Relaxed structures from a DFT study of the asymmetric 14.6° tilt grain boundary about [0001], (5 -9 4 0)/(1 -3 2 0) in hcp Ru

They can include metastable forms and reference structures, such as a clean host or a free molecule. Learned potentials proposed many of the starting structures, and made any amorphous part.

A form of the boundary (Ru324), relaxed in r2SCAN:
324
Lattice="4.2623 0 -0.002 0 21.2914 -0.0105 0.0159 -3.4431 48.6274" pbc="T T T"
Ru 1.065 1.57 0.101
Ru 3.197 3.136 0.202
Ru 1.065 6.281 0.448
Ru 3.197 7.849 0.537
Ru 1.065 10.991 0.698
Ru 3.197 12.561 0.764
Ru 1.065 15.715 0.95
Ru 3.196 17.281 1.089
Ru 1.064 20.42 1.3
Ru 3.197 0.696 1.401
Ru 1.065 3.844 1.601
Ru 3.196 5.409 1.745
Ru 1.064 8.545 1.936
Ru 3.197 10.111 2.001
Ru 1.065 13.27 2.145
Ru 3.196 14.838 2.228
Ru 1.063 17.987 2.496
Ru 3.196 19.548 2.599
Ru 1.064 1.404 2.792
Ru 3.196 2.972 2.883
Ru 1.064 6.112 3.151
Ru 3.196 7.668 3.242
Ru 1.064 10.802 3.392
Ru 3.195 12.379 3.439
Ru 1.064 15.545 3.613
Ru 3.195 17.115 3.795
Ru 1.063 20.242 4.002
Ru 3.195 0.521 4.092
Ru 1.064 3.683 4.276
Ru 3.196 5.253 4.465
Ru 1.064 8.36 4.65
Ru 3.195 9.919 4.703
Ru 1.063 13.094 4.811
Ru 3.195 14.663 4.873
Ru 1.063 17.821 5.222
Ru 3.194 19.373 5.315
Ru 1.064 1.236 5.471
Ru 3.195 2.801 5.539
Ru 1.063 5.953 5.904
Ru 3.195 7.51 5.993
Ru 1.063 10.616 6.085
Ru 3.195 12.192 6.106
Ru 1.063 15.375 6.236
Ru 3.194 16.964 6.552
Ru 1.062 20.07 6.716
Ru 3.194 0.349 6.781
Ru 1.063 3.51 6.906
Ru 3.195 5.104 7.24
Ru 1.063 8.212 7.404
Ru 3.195 9.758 7.428
Ru 1.063 12.912 7.453
Ru 3.193 14.459 7.454
Ru 1.062 17.696 7.983
Ru 1.062 1.067 8.14
Ru 3.194 2.604 8.136
Ru 3.194 19.212 8.055
Ru 1.063 5.86 8.668
Ru 3.194 7.377 8.764
Ru 1.063 10.473 8.815
Ru 3.194 12.051 8.768
Ru 1.063 15.194 8.758
Ru 3.192 16.844 9.342
Ru 1.064 3.371 9.437
Ru 3.194 0.214 9.485
Ru 1.062 19.918 9.511
Ru 3.195 14.337 10.01
Ru 3.197 5.042 10.104
Ru 1.062 12.806 10.071
Ru 3.194 9.659 10.22
Ru 1.064 8.036 10.301
Ru 3.194 2.522 10.714
Ru 1.062 0.977 10.791
Ru 1.06 17.755 11.047
Ru 3.192 19.151 10.964
Ru 1.066 15.365 11.194
Ru 3.195 12.08 11.416
Ru 1.063 10.526 11.527
Ru 1.061 3.594 11.849
Ru 3.193 7.386 11.832
Ru 1.062 5.959 12.095
Ru 3.194 0.336 12.17
Ru 1.063 20.061 12.329
Ru 3.193 14.524 12.507
Ru 1.063 13.002 12.65
Ru 3.197 17.084 12.878
Ru 3.194 9.929 12.961
Ru 3.193 2.86 13.23
Ru 1.063 8.397 13.153
Ru 1.063 1.335 13.4
Ru 1.063 15.537 13.641
Ru 3.195 5.393 13.826
Ru 3.193 19.57 13.873
Ru 3.194 12.459 14.056
Ru 1.063 18.084 14.146
Ru 1.063 10.914 14.243
Ru 1.064 3.859 14.374
Ru 3.194 7.915 14.702
Ru 3.194 0.815 14.838
Ru 1.063 6.412 14.997
Ru 3.195 14.997 15.033
Ru 1.062 -0.714 15.101
Ru 1.063 13.478 15.248
Ru 3.194 10.405 15.722
Ru 3.195 17.554 15.653
Ru 3.195 3.354 15.795
Ru 1.063 1.833 16.044
Ru 1.063 8.891 15.96
Ru 1.064 16.035 16.142
Ru 3.195 5.897 16.503
Ru 3.195 20.067 16.583
Ru 3.194 12.951 16.686
Ru 1.064 4.376 16.929
Ru 1.063 11.414 16.935
Ru 1.063 18.556 16.87
Ru 3.194 1.307 17.502
Ru 3.195 8.397 17.45
Ru 3.194 15.517 17.592
Ru 1.063 6.88 17.74
Ru 1.062 -0.221 17.79
Ru 1.063 13.987 17.864
Ru 3.194 3.865 18.401
Ru 3.195 10.918 18.401
Ru 3.194 18.05 18.376
Ru 1.063 2.334 18.687
Ru 1.063 9.396 18.666
Ru 1.063 16.531 18.743
Ru 3.194 6.385 19.243
Ru 3.195 -0.715 19.27
Ru 3.194 13.469 19.32
Ru 1.063 4.87 19.574
Ru 1.063 11.937 19.592
Ru 1.063 19.057 19.571
Ru 3.194 1.823 20.156
Ru 3.194 8.903 20.151
Ru 3.194 16.018 20.208
Ru 1.063 7.387 20.441
Ru 1.063 0.298 20.455
Ru 1.063 14.489 20.5
Ru 3.194 4.358 21.049
Ru 3.194 11.439 21.066
Ru 3.194 18.55 21.055
Ru 1.063 2.834 21.342
Ru 1.062 9.915 21.347
Ru 1.063 17.032 21.375
Ru 3.194 -0.208 21.934
Ru 3.194 6.889 21.925
Ru 3.194 13.977 21.969
Ru 1.062 5.366 22.236
Ru 1.062 19.56 22.24
Ru 1.062 12.451 22.254
Ru 3.194 2.328 22.818
Ru 3.194 9.418 22.831
Ru 3.194 16.519 22.851
Ru 1.062 0.802 23.119
Ru 1.062 7.898 23.118
Ru 1.062 14.991 23.152
Ru 3.194 4.861 23.714
Ru 3.194 11.95 23.73
Ru 3.193 19.054 23.721
Ru 1.062 3.338 24.001
Ru 1.062 10.427 24.028
Ru 1.063 17.532 24.031
Ru 3.193 0.293 24.595
Ru 3.194 7.398 24.598
Ru 3.194 14.486 24.624
Ru 1.062 -1.229 24.905
Ru 1.062 5.874 24.895
Ru 1.062 12.964 24.912
Ru 3.194 2.834 25.474
Ru 3.193 9.926 25.508
Ru 3.194 17.023 25.507
Ru 1.062 1.306 25.775
Ru 1.062 8.406 25.794
Ru 1.061 15.497 25.808
Ru 3.194 -1.735 26.386
Ru 3.194 5.374 26.372
Ru 3.193 12.458 26.39
Ru 1.062 3.847 26.657
Ru 1.062 10.936 26.701
Ru 1.062 18.032 26.692
Ru 3.193 0.793 27.251
Ru 3.194 7.91 27.279
Ru 3.193 14.991 27.283
Ru 1.062 -0.725 27.57
Ru 1.062 6.385 27.56
Ru 1.062 13.466 27.577
Ru 3.193 3.335 28.126
Ru 3.193 10.437 28.185
Ru 3.193 17.526 28.171
Ru 1.062 1.806 28.418
Ru 1.062 8.921 28.474
Ru 1.062 16.002 28.47
Ru 3.193 5.888 29.034
Ru 3.193 -1.232 29.054
Ru 3.193 12.955 29.052
Ru 1.062 4.356 29.306
Ru 1.062 11.439 29.383
Ru 1.061 18.539 29.355
Ru 3.193 1.294 29.882
Ru 3.193 15.491 29.939
Ru 3.193 8.428 29.96
Ru 1.061 -0.226 30.249
Ru 1.061 6.906 30.225
Ru 1.062 13.96 30.225
Ru 3.193 3.837 30.761
Ru 3.193 18.046 30.835
Ru 3.193 10.944 30.886
Ru 1.061 2.307 31.034
Ru 1.062 16.518 31.124
Ru 1.061 9.428 31.176
Ru 3.193 6.411 31.691
Ru 3.192 13.449 31.697
Ru 3.193 -0.731 31.756
Ru 1.062 4.873 31.94
Ru 1.061 -2.243 32.042
Ru 1.061 11.927 32.122
Ru 3.192 1.79 32.483
Ru 3.193 15.991 32.582
Ru 3.193 8.933 32.666
Ru 1.061 14.471 32.831
Ru 1.062 7.419 32.904
Ru 1.061 0.27 32.973
Ru 3.193 4.346 33.378
Ru 3.193 18.538 33.525
Ru 1.061 2.827 33.593
Ru 3.193 11.412 33.629
Ru 1.062 17.009 33.787
Ru 1.061 9.91 33.924
Ru 3.192 13.965 34.251
Ru 3.192 6.911 34.383
Ru 3.193 -0.259 34.48
Ru 1.062 5.365 34.569
Ru 1.063 -1.745 34.752
Ru 1.061 12.432 34.8
Ru 3.193 2.287 34.985
Ru 3.193 16.489 35.226
Ru 1.062 14.964 35.396
Ru 3.193 9.428 35.473
Ru 1.059 0.74 35.748
Ru 1.062 7.895 35.665
Ru 3.193 4.823 35.975
Ru 1.063 3.3 36.119
Ru 3.193 -2.237 36.296
Ru 3.194 11.866 36.531
Ru 1.062 17.488 36.455
Ru 1.063 10.438 36.794
Ru 3.194 14.23 36.777
Ru 3.193 7.298 37.098
Ru 1.061 5.744 37.21
Ru 3.19 2.46 37.432
Ru 3.195 0.069 37.578
Ru 1.064 -1.326 37.662
Ru 3.194 16.847 37.835
Ru 1.062 15.303 37.911
Ru 3.192 9.788 38.324
Ru 1.062 8.165 38.405
Ru 1.059 12.783 38.522
Ru 1.061 3.488 38.615
Ru 3.193 5.018 38.554
Ru 3.194 -2.094 39.115
Ru 1.062 17.611 39.141
Ru 3.192 14.453 39.188
Ru 1.063 0.981 39.283
Ru 3.193 7.351 39.811
Ru 3.193 2.63 39.868
Ru 1.062 5.774 39.857
Ru 1.062 10.447 39.862
Ru 3.193 11.964 39.958
Ru 1.062 15.22 40.489
Ru 3.193 16.757 40.485
Ru 1.062 -1.388 40.57
Ru 3.194 0.128 40.642
Ru 1.062 3.366 41.172
Ru 3.193 4.913 41.173
Ru 1.061 8.067 41.198
Ru 3.193 9.612 41.222
Ru 1.061 12.721 41.385
Ru 3.193 14.314 41.72
Ru 1.062 17.475 41.845
Ru 3.194 -2.245 41.91
Ru 1.062 0.861 42.074
Ru 3.193 2.449 42.39
Ru 1.061 5.632 42.52
Ru 3.193 7.208 42.541
Ru 1.061 10.315 42.633
Ru 3.193 11.872 42.722
Ru 1.061 15.023 43.087
Ru 3.192 16.588 43.154
Ru 1.062 -1.548 43.31
Ru 3.193 0.004 43.404
Ru 1.061 3.161 43.753
Ru 3.193 4.73 43.815
Ru 1.061 7.906 43.923
Ru 3.192 9.465 43.976
Ru 1.06 12.571 44.16
Ru 3.192 14.141 44.349
Ru 1.061 17.303 44.534
Ru 3.193 -2.418 44.623
Ru 1.061 0.709 44.831
Ru 3.192 2.279 45.012
Ru 1.061 5.445 45.186
Ru 3.192 7.022 45.234
Ru 1.06 10.156 45.384
Ru 3.192 11.712 45.474
Ru 1.06 14.852 45.742
Ru 3.192 16.421 45.834
Ru 1.06 -1.724 46.027
Ru 3.192 -0.162 46.13
Ru 1.06 2.986 46.398
Ru 3.191 4.555 46.48
Ru 1.059 7.714 46.625
Ru 3.192 9.28 46.69
Ru 1.06 12.415 46.881
Ru 3.191 13.981 47.024
Ru 1.059 17.129 47.225
Ru 3.192 -2.596 47.325
Ru 1.06 0.543 47.536
Ru 3.191 2.109 47.676
Ru 1.059 5.264 47.862
Ru 3.191 6.833 47.928
Ru 1.059 9.975 48.088
Ru 3.191 11.543 48.178
Ru 1.059 14.689 48.424
Ru 3.191 16.254 48.524

A form of the boundary (Ru342), relaxed in r2SCAN:
342
Lattice="4.2623 0 -0.0021 0 21.2914 -0.0042 0.012 3.3004 51.3436" pbc="T T T"
Ru 3.196 1.574 0.101
Ru 1.066 3.14 0.203
Ru 3.196 6.284 0.431
Ru 1.066 7.85 0.524
Ru 3.196 10.995 0.698
Ru 1.066 12.563 0.774
Ru 3.196 15.71 0.964
Ru 1.065 17.276 1.085
Ru 3.195 20.423 1.294
Ru 1.065 0.7 1.397
Ru 3.195 3.843 1.604
Ru 1.065 5.41 1.727
Ru 3.195 8.548 1.923
Ru 1.065 10.116 2
Ru 3.195 13.26 2.166
Ru 1.065 14.832 2.254
Ru 3.195 17.98 2.487
Ru 1.064 19.548 2.591
Ru 3.195 1.402 2.794
Ru 1.064 2.969 2.893
Ru 3.194 6.109 3.132
Ru 1.064 7.67 3.228
Ru 3.194 10.807 3.397
Ru 1.063 12.378 3.46
Ru 3.194 15.542 3.647
Ru 1.064 17.106 3.781
Ru 3.194 20.249 3.991
Ru 1.063 0.526 4.09
Ru 3.194 3.676 4.286
Ru 1.064 5.242 4.434
Ru 3.193 8.364 4.633
Ru 1.063 9.928 4.702
Ru 3.194 13.09 4.84
Ru 1.063 14.662 4.917
Ru 3.193 17.813 5.185
Ru 1.063 19.373 5.29
Ru 3.193 1.23 5.477
Ru 1.063 2.801 5.561
Ru 3.194 5.94 5.857
Ru 1.062 7.496 5.952
Ru 3.193 10.618 6.092
Ru 1.062 12.193 6.136
Ru 3.193 15.371 6.293
Ru 1.062 16.947 6.494
Ru 3.192 20.062 6.693
Ru 1.062 21.63 6.776
Ru 3.193 3.514 6.952
Ru 1.062 5.096 7.189
Ru 3.193 8.183 7.367
Ru 1.061 9.74 7.41
Ru 3.192 12.913 7.498
Ru 1.062 14.481 7.541
Ru 3.192 17.657 7.928
Ru 1.061 19.205 8.016
Ru 3.193 1.064 8.146
Ru 1.061 2.618 8.195
Ru 3.192 5.796 8.62
Ru 1.062 7.339 8.724
Ru 3.192 10.435 8.802
Ru 1.061 12.018 8.798
Ru 3.193 15.203 8.886
Ru 1.061 16.8 9.259
Ru 3.192 19.921 9.418
Ru 3.192 3.296 9.533
Ru 1.062 21.485 9.471
Ru 1.061 4.902 9.888
Ru 3.191 12.752 10.132
Ru 1.06 14.287 10.104
Ru 3.192 8.026 10.179
Ru 1.06 9.579 10.175
Ru 3.191 17.571 10.677
Ru 3.191 0.894 10.828
Ru 1.06 2.443 10.793
Ru 1.06 19.065 10.763
Ru 3.192 15.09 11.388
Ru 3.189 5.709 11.523
Ru 3.191 10.346 11.526
Ru 1.061 11.918 11.455
Ru 1.058 7.169 11.598
Ru 3.195 3.39 12.055
Ru 1.059 16.764 12.121
Ru 1.06 21.347 12.18
Ru 3.191 19.738 12.261
Ru 3.191 12.708 12.737
Ru 1.06 14.24 12.652
Ru 1.059 9.601 12.927
Ru 3.191 7.982 13.045
Ru 1.062 2.465 13.314
Ru 3.191 0.921 13.447
Ru 1.061 5.034 13.629
Ru 3.192 15.309 13.775
Ru 1.058 19.102 13.764
Ru 3.19 17.681 14.031
Ru 1.061 12.077 14.105
Ru 3.191 10.527 14.238
Ru 3.191 3.472 14.478
Ru 1.06 7.511 14.664
Ru 1.06 21.668 14.851
Ru 3.191 6.024 14.957
Ru 1.059 14.591 15.148
Ru 3.191 20.131 15.06
Ru 3.191 13.066 15.31
Ru 1.059 10.001 15.711
Ru 1.062 17.129 15.718
Ru 1.06 2.914 15.869
Ru 3.191 8.485 15.934
Ru 3.192 1.39 16.073
Ru 3.191 15.604 16.273
Ru 1.061 5.473 16.472
Ru 1.059 19.645 16.591
Ru 1.06 12.54 16.734
Ru 3.191 18.151 16.883
Ru 3.192 3.952 16.987
Ru 3.191 11 16.952
Ru 1.06 7.979 17.426
Ru 1.06 22.176 17.531
Ru 3.191 6.463 17.707
Ru 1.06 15.088 17.684
Ru 3.191 20.648 17.816
Ru 3.191 13.565 17.924
Ru 1.061 3.438 18.443
Ru 1.06 10.485 18.416
Ru 1.061 17.637 18.379
Ru 3.19 1.911 18.718
Ru 3.19 8.965 18.665
Ru 3.191 16.113 18.809
Ru 1.06 5.964 19.231
Ru 1.06 20.15 19.292
Ru 1.059 13.036 19.37
Ru 3.192 4.448 19.603
Ru 3.19 11.498 19.62
Ru 3.191 18.634 19.591
Ru 1.06 1.396 20.185
Ru 1.06 8.474 20.156
Ru 1.06 15.602 20.269
Ru 3.191 6.959 20.446
Ru 3.191 14.069 20.546
Ru 3.191 21.161 20.484
Ru 1.059 3.936 21.077
Ru 1.06 11.006 21.089
Ru 1.059 18.133 21.089
Ru 3.19 2.411 21.373
Ru 3.191 9.481 21.358
Ru 3.191 16.615 21.426
Ru 1.059 6.459 21.931
Ru 1.059 13.555 22.004
Ru 1.06 20.664 21.968
Ru 3.19 4.941 22.254
Ru 3.19 12.025 22.278
Ru 3.19 19.143 22.274
Ru 1.06 8.985 22.84
Ru 1.06 1.904 22.851
Ru 1.059 16.103 22.893
Ru 3.19 7.463 23.128
Ru 3.19 14.574 23.185
Ru 3.19 21.673 23.155
Ru 1.059 4.434 23.738
Ru 1.059 11.526 23.751
Ru 1.059 18.637 23.757
Ru 3.19 2.911 24.039
Ru 3.19 9.998 24.031
Ru 3.19 17.115 24.072
Ru 1.059 6.961 24.611
Ru 1.059 21.168 24.636
Ru 1.059 14.07 24.658
Ru 3.19 5.44 24.926
Ru 3.189 12.542 24.937
Ru 3.19 19.646 24.94
Ru 1.059 2.407 25.519
Ru 1.059 9.495 25.504
Ru 1.059 16.611 25.55
Ru 3.19 7.971 25.795
Ru 3.19 15.087 25.841
Ru 3.189 22.175 25.825
Ru 1.059 4.936 26.405
Ru 1.059 12.04 26.407
Ru 1.059 19.142 26.418
Ru 3.189 3.414 26.709
Ru 3.189 10.512 26.686
Ru 3.19 17.621 26.733
Ru 1.059 7.466 27.272
Ru 1.058 14.584 27.313
Ru 1.058 21.67 27.305
Ru 3.189 5.945 27.587
Ru 3.189 13.056 27.593
Ru 3.189 20.148 27.606
Ru 1.058 2.909 28.189
Ru 1.058 10.008 28.159
Ru 1.058 17.119 28.217
Ru 3.189 8.478 28.451
Ru 3.189 15.597 28.504
Ru 3.189 22.678 28.493
Ru 1.058 5.439 29.07
Ru 1.058 12.557 29.066
Ru 1.058 19.641 29.09
Ru 3.189 11.027 29.34
Ru 3.188 3.918 29.376
Ru 3.189 18.123 29.413
Ru 1.057 7.966 29.918
Ru 1.058 15.101 29.986
Ru 1.058 22.171 29.971
Ru 3.189 6.449 30.255
Ru 3.189 13.575 30.255
Ru 3.189 20.646 30.268
Ru 1.058 10.512 30.799
Ru 1.058 3.421 30.86
Ru 1.058 17.623 30.898
Ru 3.189 8.98 31.075
Ru 3.189 16.107 31.188
Ru 3.189 23.186 31.159
Ru 1.058 13.084 31.725
Ru 1.057 20.134 31.741
Ru 1.057 5.948 31.753
Ru 3.189 11.546 31.974
Ru 3.188 4.432 32.052
Ru 3.188 18.617 32.113
Ru 1.057 8.469 32.535
Ru 1.058 22.671 32.626
Ru 1.058 15.616 32.68
Ru 3.189 14.097 32.929
Ru 3.188 21.143 32.902
Ru 3.188 6.945 32.965
Ru 1.057 11.017 33.42
Ru 1.058 3.934 33.528
Ru 1.057 18.118 33.637
Ru 3.188 9.494 33.66
Ru 3.189 2.405 33.813
Ru 3.188 16.603 33.919
Ru 1.058 13.581 34.392
Ru 1.056 20.63 34.358
Ru 1.057 6.431 34.461
Ru 3.189 12.042 34.61
Ru 3.189 4.936 34.753
Ru 3.187 19.109 34.872
Ru 1.057 8.978 35.072
Ru 1.057 23.191 35.271
Ru 1.057 16.097 35.41
Ru 3.189 21.668 35.475
Ru 3.187 7.453 35.627
Ru 3.189 14.581 35.633
Ru 1.057 11.516 36.034
Ru 3.189 9.99 36.196
Ru 1.058 4.45 36.284
Ru 1.057 18.557 36.388
Ru 3.188 2.914 36.493
Ru 3.189 17.071 36.68
Ru 1.058 21.109 36.866
Ru 1.057 14.055 37.107
Ru 3.188 12.505 37.239
Ru 1.059 6.901 37.313
Ru 3.19 5.48 37.581
Ru 1.056 9.273 37.569
Ru 3.187 19.547 37.715
Ru 1.057 23.661 37.897
Ru 3.187 22.116 38.03
Ru 1.057 16.6 38.299
Ru 3.189 14.981 38.417
Ru 1.058 11.874 38.607
Ru 3.188 10.342 38.693
Ru 1.057 4.843 39.083
Ru 3.188 3.235 39.164
Ru 3.189 7.818 39.223
Ru 1.054 21.191 39.289
Ru 3.19 17.413 39.747
Ru 1.057 14.236 39.818
Ru 1.06 18.873 39.821
Ru 3.188 12.663 39.889
Ru 1.056 9.492 39.956
Ru 1.057 23.688 40.517
Ru 3.189 5.517 40.581
Ru 3.188 22.139 40.552
Ru 1.057 7.011 40.668
Ru 3.188 10.294 41.24
Ru 1.057 11.83 41.212
Ru 3.188 15.003 41.17
Ru 1.057 16.556 41.165
Ru 3.187 19.68 41.456
Ru 1.056 21.286 41.812
Ru 3.187 3.097 41.873
Ru 1.057 4.66 41.926
Ru 3.188 7.782 42.085
Ru 1.056 9.379 42.458
Ru 3.187 12.563 42.546
Ru 1.057 14.147 42.542
Ru 3.187 17.243 42.62
Ru 1.056 18.786 42.725
Ru 3.187 21.964 43.15
Ru 1.056 23.518 43.198
Ru 3.187 5.376 43.328
Ru 1.057 6.924 43.416
Ru 3.186 10.101 43.803
Ru 1.056 11.669 43.846
Ru 3.187 14.842 43.935
Ru 1.056 16.399 43.978
Ru 3.187 19.486 44.155
Ru 1.056 21.068 44.392
Ru 3.186 2.951 44.568
Ru 1.056 4.52 44.652
Ru 3.186 7.635 44.85
Ru 1.056 9.211 45.051
Ru 3.186 12.389 45.208
Ru 1.056 13.963 45.253
Ru 3.186 17.085 45.392
Ru 1.055 18.642 45.487
Ru 3.186 21.781 45.784
Ru 1.055 23.352 45.867
Ru 3.186 5.209 46.055
Ru 1.055 6.769 46.159
Ru 3.186 9.92 46.427
Ru 1.055 11.492 46.504
Ru 3.185 14.653 46.642
Ru 1.055 16.217 46.711
Ru 3.185 19.34 46.911
Ru 1.054 20.905 47.058
Ru 3.185 24.056 47.255
Ru 1.055 4.333 47.353
Ru 3.185 7.476 47.563
Ru 1.054 9.04 47.697
Ru 3.185 12.204 47.884
Ru 1.054 13.774 47.948
Ru 3.185 16.912 48.116
Ru 1.054 18.473 48.212
Ru 3.185 21.613 48.451
Ru 1.054 23.18 48.55
Ru 3.184 5.034 48.753
Ru 1.053 6.602 48.858
Ru 3.184 9.75 49.09
Ru 1.053 11.321 49.178
Ru 3.184 14.466 49.344
Ru 1.053 16.034 49.421
Ru 3.184 19.171 49.617
Ru 1.053 20.739 49.741
Ru 3.183 23.882 49.947
Ru 1.053 4.159 50.05
Ru 3.183 7.306 50.259
Ru 1.053 8.872 50.38
Ru 3.183 12.019 50.57
Ru 1.053 13.587 50.647
Ru 3.183 16.732 50.82
Ru 1.052 18.298 50.913
Ru 3.182 21.442 51.142
Ru 1.053 23.008 51.243
